Relaxed crystal structures

CuGaSe2 (P2/m), relaxed in rev-vdW-DF2:
{"group": "P2/m", "cell": {"a": 6.812, "b": 3.927, "c": 6.855, "beta": 108.28}, "sites": [["Ga", "2m", 0.8656, 0, 0.1507], ["Se", "2m", 0.2424, 0, 0.2435], ["Cu", "2n", 0.3651, 0.5, 0.1016], ["Se", "2n", 0.7359, 0.5, 0.2971]]}

Cu2Ga4(NH3)2Se7 (Imm2), relaxed in rev-vdW-DF2:
{"group": "Imm2", "cell": {"a": 3.923, "b": 33.786, "c": 5.612}, "sites": [["Se", "2a", 0, 0, 0.2625], ["Ga", "4d", 0, 0.0522, -0.0212], ["Se", "4d", 0, 0.5562, 0.2163], ["Se", "4d", 0, 0.1131, 0.252], ["Cu", "4d", 0, 0.6173, 0.0063], ["Ga", "4d", 0, 0.1661, 0.9774], ["Se", "4d", 0, 0.6817, 0.2294], ["N", "4d", 0, 0.2116, 0.2369], ["H", "4d", 0, 0.2412, 0.1885], ["H", "8e", 0.2073, 0.2069, 0.3475]]}

CuGa2Al(NH3)Se5 (Pmn21), relaxed in rev-vdW-DF2:
{"group": "Pmn2_1", "cell": {"a": 3.892, "b": 22.669, "c": 5.574}, "sites": [["Ga", "2a", 0, 0.0455, 1.0067], ["Se", "2a", 0, 0.951, 0.2255], ["Se", "2a", 0, 0.128, 0.2678], ["Ga", "2a", 0, 0.2048, 0.98], ["Se", "2a", 0, 0.7872, 0.2161], ["Se", "2a", 0, 0.2975, 0.2466], ["Cu", "2a", 0, 0.6957, 0.0097], ["Al", "2a", 0, 0.3766, 0.98], ["Se", "2a", 0, 0.5985, 0.2366], ["N", "2a", 0, 0.4402, 0.2315], ["H", "2a", 0, 0.4846, 0.1864], ["H", "4b", 0.2077, 0.4333, 0.3447]]}

CuZnGa2Al(NH3)Se5S (Pmn21), relaxed in rev-vdW-DF2:
{"group": "Pmn2_1", "cell": {"a": 3.901, "b": 26.442, "c": 5.593}, "sites": [["Se", "2a", 0, 0.039, 0.2238], ["Zn", "2a", 0, 0.9596, 0.9925], ["Ga", "2a", 0, 0.1183, 0.9821], ["Se", "2a", 0, 0.8808, 0.2123], ["S", "2a", 0, 0.1833, 0.2402], ["Ga", "2a", 0, 0.2475, 0.9789], ["Se", "2a", 0, 0.7449, 0.2169], ["Se", "2a", 0, 0.3264, 0.248], ["Cu", "2a", 0, 0.6667, 0.0092], ["Al", "2a", 0, 0.3942, 0.9817], ["Se", "2a", 0, 0.584, 0.24], ["N", "2a", 0, 0.4484, 0.2337], ["H", "2a", 0, 0.4866, 0.1901], ["H", "4b", 0.2073, 0.4423, 0.3463]]}

Cu3Ga3Al2(NH3)2Se9 (C2), relaxed in rev-vdW-DF2:
{"group": "C2", "cell": {"a": 41.76, "b": 5.614, "c": 7.831, "beta": 95.27}, "sites": [["Ga", "4c", -0.0002, 0, 0.251], ["Se", "2a", 0, 0.7365, 0], ["Se", "2b", 0, 0.7337, 0.5], ["Cu", "4c", 0.0486, 0.5038, 0.0229], ["Cu", "4c", 0.0501, 0.5167, 0.5237], ["Se", "4c", 0.0472, 0.261, 0.2743], ["Se", "4c", 0.0475, 0.2608, 0.7707], ["Ga", "4c", 0.0936, -0.005, 0.3013], ["Ga", "4c", 0.0941, -0.0041, 0.7899], ["Se", "4c", 0.0968, 0.7406, 0.047], ["Se", "4c", 0.0999, 0.7299, 0.5486], ["Cu", "4c", 0.143, 0.4771, 0.0708], ["Se", "4c", 0.1398, 0.2719, 0.3373], ["Se", "4c", 0.1405, 0.2737, 0.8006], ["Al", "4c", 0.1838, 1.0105, 0.3446], ["Al", "4c", 0.1842, 1.0113, 0.8399], ["Se", "4c", 0.1948, 0.7679, 0.0973], ["Se", "4c", 0.1998, 0.7795, 0.6002], ["N", "4c", 0.2163, 0.2717, 0.3552], ["N", "4c", 0.2179, 0.2681, 0.8627], ["H", "4c", 0.2409, 0.2375, 0.3688], ["H", "4c", 0.2422, 0.2253, 0.8737], ["H", "4c", 0.2117, 0.3835, 0.4558], ["H", "4c", 0.2119, 0.3825, 0.2497], ["H", "4c", 0.214, 0.3796, 0.9643], ["H", "4c", 0.2139, 0.3805, 0.7576]]}

GaAl(NH3)Se3 (P21), relaxed in rev-vdW-DF2:
{"group": "P2_1", "cell": {"a": 3.842, "b": 5.728, "c": 14.613, "beta": 96.82}, "sites": [["Ga", "2a", 0.2795, 0.007, 0.0657], ["Se", "2a", 0.7857, 0.7338, 0.0796], ["Se", "2a", 0.335, 0.2762, 0.189], ["Al", "2a", 0.3791, 0.0472, 0.3222], ["Se", "2a", 0.8994, 0.8213, 0.3688], ["N", "2a", 0.4031, 0.3164, 0.4098], ["H", "2a", 0.3233, 0.2844, 0.4741], ["H", "2a", 0.6481, 0.3922, 0.4213], ["H", "2a", 0.2409, 0.4492, 0.3809]]}

Cu3Ga7Al4(NH3)4Se18 (C2), relaxed in rev-vdW-DF2:
{"group": "C2", "cell": {"a": 41.352, "b": 5.567, "c": 7.739, "beta": 100.33}, "sites": [["Cu", "2a", 0, 0, 0], ["Ga", "2b", 0, -0.0275, 0.5], ["Se", "4c", 0.9965, 0.7272, 0.2403], ["Ga", "4c", 0.0466, 0.4931, 0.2968], ["Se", "4c", 0.0473, 0.2663, 0.031], ["Se", "4c", 0.0468, 0.2616, 0.5732], ["Ga", "4c", 0.094, 0.003, 0.0968], ["Ga", "4c", 0.0942, -0.0095, 0.6057], ["Se", "4c", 0.0994, 0.7277, 0.355], ["Se", "4c", 0.0936, 0.7257, 0.8523], ["Cu", "4c", 0.1434, 0.4888, 0.8971], ["Se", "4c", 0.1432, 0.2659, 0.1656], ["Se", "4c", 0.1411, 0.2647, 0.6259], ["Al", "4c", 0.1872, -0.0005, 0.1844], ["Al", "4c", 0.1855, -0.0024, 0.6778], ["Se", "4c", 0.1973, 0.7498, 0.9415], ["Se", "4c", 0.2029, 0.7619, 0.4477], ["N", "4c", 0.2244, 0.2383, 0.2062], ["N", "4c", 0.2195, 0.257, 0.7109], ["H", "4c", 0.2374, 0.2564, 0.3333], ["H", "4c", 0.2435, 0.213, 0.7024], ["H", "4c", 0.2422, 0.2068, 0.1301], ["H", "4c", 0.2196, 0.3535, 0.8252], ["H", "4c", 0.2143, 0.4044, 0.1682], ["H", "4c", 0.2121, 0.382, 0.6114]]}

Cu3Ga7Al4(NH3)4Te2Se16 (C2), relaxed in rev-vdW-DF2:
{"group": "C2", "cell": {"a": 41.835, "b": 5.615, "c": 7.795, "beta": 100.51}, "sites": [["Cu", "2a", 0, 0, 0], ["Ga", "2b", 0, 1.0057, 0.5], ["Se", "4c", 0.9973, 0.7504, 0.2486], ["Ga", "4c", 0.0477, 0.5251, 0.3057], ["Te", "4c", 0.0477, 0.2934, 0.0179], ["Se", "4c", 0.0479, 0.2818, 0.5738], ["Ga", "4c", 0.0973, 1.0145, 0.0997], ["Ga", "4c", 0.0956, 1.014, 0.6077], ["Se", "4c", 0.1006, 0.7492, 0.361], ["Se", "4c", 0.096, 0.7454, 0.8517], ["Cu", "4c", 0.1445, 0.5019, 0.8968], ["Se", "4c", 0.1453, 0.283, 0.1658], ["Se", "4c", 0.1421, 0.2844, 0.6257], ["Al", "4c", 0.1889, 1.0196, 0.1845], ["Al", "4c", 0.186, 1.0176, 0.6772], ["Se", "4c", 0.1979, 0.7718, 0.9407], ["Se", "4c", 0.2035, 0.7846, 0.4479], ["N", "4c", 0.2254, 0.2573, 0.2058], ["N", "4c", 0.2194, 0.2769, 0.7093], ["H", "4c", 0.2384, 0.2759, 0.3321], ["H", "4c", 0.2431, 0.2339, 0.7005], ["H", "4c", 0.2431, 0.2283, 0.1303], ["H", "4c", 0.2196, 0.3725, 0.8228], ["H", "4c", 0.2152, 0.4212, 0.1682], ["H", "4c", 0.2119, 0.4004, 0.6103]]}
